Relaxed crystal structures

Pr2Zn6Ge3 (P-62m), relaxed in r2SCAN:
{"group": "P-62m", "cell": {"a": 7.622, "c": 4.102}, "sites": [["Pr", "2c", "1/3", "2/3", 0], ["Zn", "3f", 0.1879, 0, 0], ["Zn", "3g", 0.7103, 0, 0.5], ["Ge", "3g", 0.3786, 0, 0.5]]}

PrAu4Zn2 (I4/mmm), relaxed in r2SCAN:
{"group": "I4/mmm", "cell": {"a": 7.019, "c": 5.333}, "sites": [["Pr", "2a", 0, 0, 0], ["Zn", "4d", 0, 0.5, 0.25], ["Au", "8h", 0.3022, 0.3022, 0]]}

PrMgZn2 (Fm-3m), relaxed in r2SCAN:
{"group": "Fm-3m", "cell": {"a": 6.973}, "sites": [["Pr", "4a", 0, 0, 0], ["Mg", "4b", 0.5, 0.5, 0.5], ["Zn", "8c", 0.25, 0.25, 0.25]]}

PrMg2Zn4 (I4/mmm), relaxed in r2SCAN:
{"group": "I4/mmm", "cell": {"a": 6.918, "c": 5.545}, "sites": [["Pr", "2a", 0, 0, 0], ["Mg", "4d", 0, 0.5, 0.25], ["Zn", "8h", 0.3127, 0.3127, 0]]}

PrMg3Zn4 (Im-3m), relaxed in r2SCAN:
{"group": "Im-3m", "cell": {"a": 6.856}, "sites": [["Pr", "2a", 0, 0, 0], ["Mg", "6b", 0, 0.5, 0.5], ["Zn", "8c", 0.25, 0.25, 0.25]]}

PrMg3Zn4 (P4/mmm), relaxed in r2SCAN:
{"group": "P4/mmm", "cell": {"a": 4.67, "c": 7.18}, "sites": [["Pr", "1a", 0, 0, 0], ["Mg", "1b", 0, 0, 0.5], ["Mg", "1c", 0.5, 0.5, 0], ["Mg", "1d", 0.5, 0.5, 0.5], ["Zn", "4i", 0, 0.5, 0.2739]]}

PrAg5Zn (I-4m2), relaxed in r2SCAN:
{"group": "I-4m2", "cell": {"a": 7.106, "c": 5.351}, "sites": [["Pr", "2a", 0, 0, 0], ["Zn", "2c", 0, 0.5, 0.25], ["Ag", "2d", 0, 0.5, 0.75], ["Ag", "8g", 0.3055, 0.3055, 0]]}

PrHg4Zn2 (I4/mmm), relaxed in r2SCAN:
{"group": "I4/mmm", "cell": {"a": 7.581, "c": 5.294}, "sites": [["Pr", "2a", 0, 0, 0], ["Zn", "4d", 0, 0.5, 0.25], ["Hg", "8h", 0.3033, 0.3033, 0]]}

PrHg4Cd2 (I4/mmm), relaxed in r2SCAN:
{"group": "I4/mmm", "cell": {"a": 7.609, "c": 5.698}, "sites": [["Pr", "2a", 0, 0, 0], ["Cd", "4d", 0, 0.5, 0.25], ["Hg", "8h", 0.3029, 0.3029, 0]]}

PrMg2Zn4 (P4/nmm), relaxed in r2SCAN:
{"group": "P4/nmm", "origin": 2, "cell": {"a": 6.855, "c": 5.709}, "sites": [["Pr", "2c", 0.25, 0.25, 0.3224], ["Mg", "2a", 0.75, 0.25, 0], ["Mg", "2b", 0.75, 0.25, 0.5], ["Zn", "8j", 0.5645, 0.5645, 0.2089]]}

PrAg4Zn (F-43m), relaxed in r2SCAN:
{"group": "F-43m", "cell": {"a": 7.847}, "sites": [["Pr", "4a", 0, 0, 0], ["Zn", "4c", 0.25, 0.25, 0.25], ["Ag", "16e", 0.6242, 0.6242, 0.6242]]}

PrAg4Zn (R3m), relaxed in r2SCAN:
{"group": "R3m", "cell": {"a": 5.565, "c": 13.082}, "sites": [["Pr", "3a", 0, 0, 0], ["Ag", "3a", 0, 0, 0.2534], ["Zn", "3a", 0, 0, 0.6209], ["Ag", "9b", 0.4985, 0.5015, 0.1233]]}

PrMg4Zn (R3m), relaxed in r2SCAN:
{"group": "R3m", "cell": {"a": 5.883, "c": 14.067}, "sites": [["Pr", "3a", 0, 0, 0], ["Mg", "3a", 0, 0, 0.2489], ["Zn", "3a", 0, 0, 0.6298], ["Mg", "9b", 0.5, 0.5, 0.1277]]}

PrPd6Zn (Fm-3m), relaxed in r2SCAN:
{"group": "Fm-3m", "cell": {"a": 8.084}, "sites": [["Pr", "4a", 0, 0, 0], ["Zn", "4b", 0.5, 0.5, 0.5], ["Pd", "24d", 0, 0.25, 0.25]]}

PrAu5Zn (I-4m2), relaxed in r2SCAN:
{"group": "I-4m2", "cell": {"a": 7.151, "c": 5.298}, "sites": [["Pr", "2a", 0, 0, 0], ["Zn", "2c", 0, 0.5, 0.25], ["Au", "2d", 0, 0.5, 0.75], ["Au", "8g", 0.3045, 0.3045, 0]]}

PrAu5Zn (P42/mmc), relaxed in r2SCAN:
{"group": "P4_2/mmc", "cell": {"a": 7.11, "c": 5.369}, "sites": [["Pr", "2c", 0, 0.5, 0], ["Zn", "2e", 0, 0, 0.25], ["Au", "2f", 0.5, 0.5, 0.25], ["Au", "8q", 0.2966, 0.1917, 0]]}

PrAu4Zn (R3m), relaxed in r2SCAN:
{"group": "R3m", "cell": {"a": 5.611, "c": 12.824}, "sites": [["Pr", "3a", 0, 0, 0], ["Au", "3a", 0, 0, 0.252], ["Zn", "3a", 0, 0, 0.6182], ["Au", "9b", 0.4991, 0.5009, 0.1206]]}

PrAg4Zn (P63mc), relaxed in r2SCAN:
{"group": "P6_3mc", "cell": {"a": 5.567, "c": 8.725}, "sites": [["Pr", "2b", "1/3", "2/3", 0.064], ["Ag", "2b", "1/3", "2/3", 0.443], ["Zn", "2a", 0, 0, -0.0113], ["Ag", "6c", 0.8325, 0.1675, 0.2464]]}

PrAg4Ge (R3m), relaxed in r2SCAN:
{"group": "R3m", "cell": {"a": 5.579, "c": 13.408}, "sites": [["Pr", "3a", 0, 0, 0], ["Ag", "3a", 0, 0, 0.2523], ["Ge", "3a", 0, 0, 0.6266], ["Ag", "9b", 0.4983, 0.5017, 0.1262]]}

PrAg4Zn (R3m), relaxed in PBEsol:
{"group": "R3m", "cell": {"a": 5.503, "c": 12.941}, "sites": [["Pr", "3a", 0, 0, 0], ["Ag", "3a", 0, 0, 0.2526], ["Zn", "3a", 0, 0, 0.621], ["Ag", "9b", 0.4986, 0.5014, 0.1231]]}
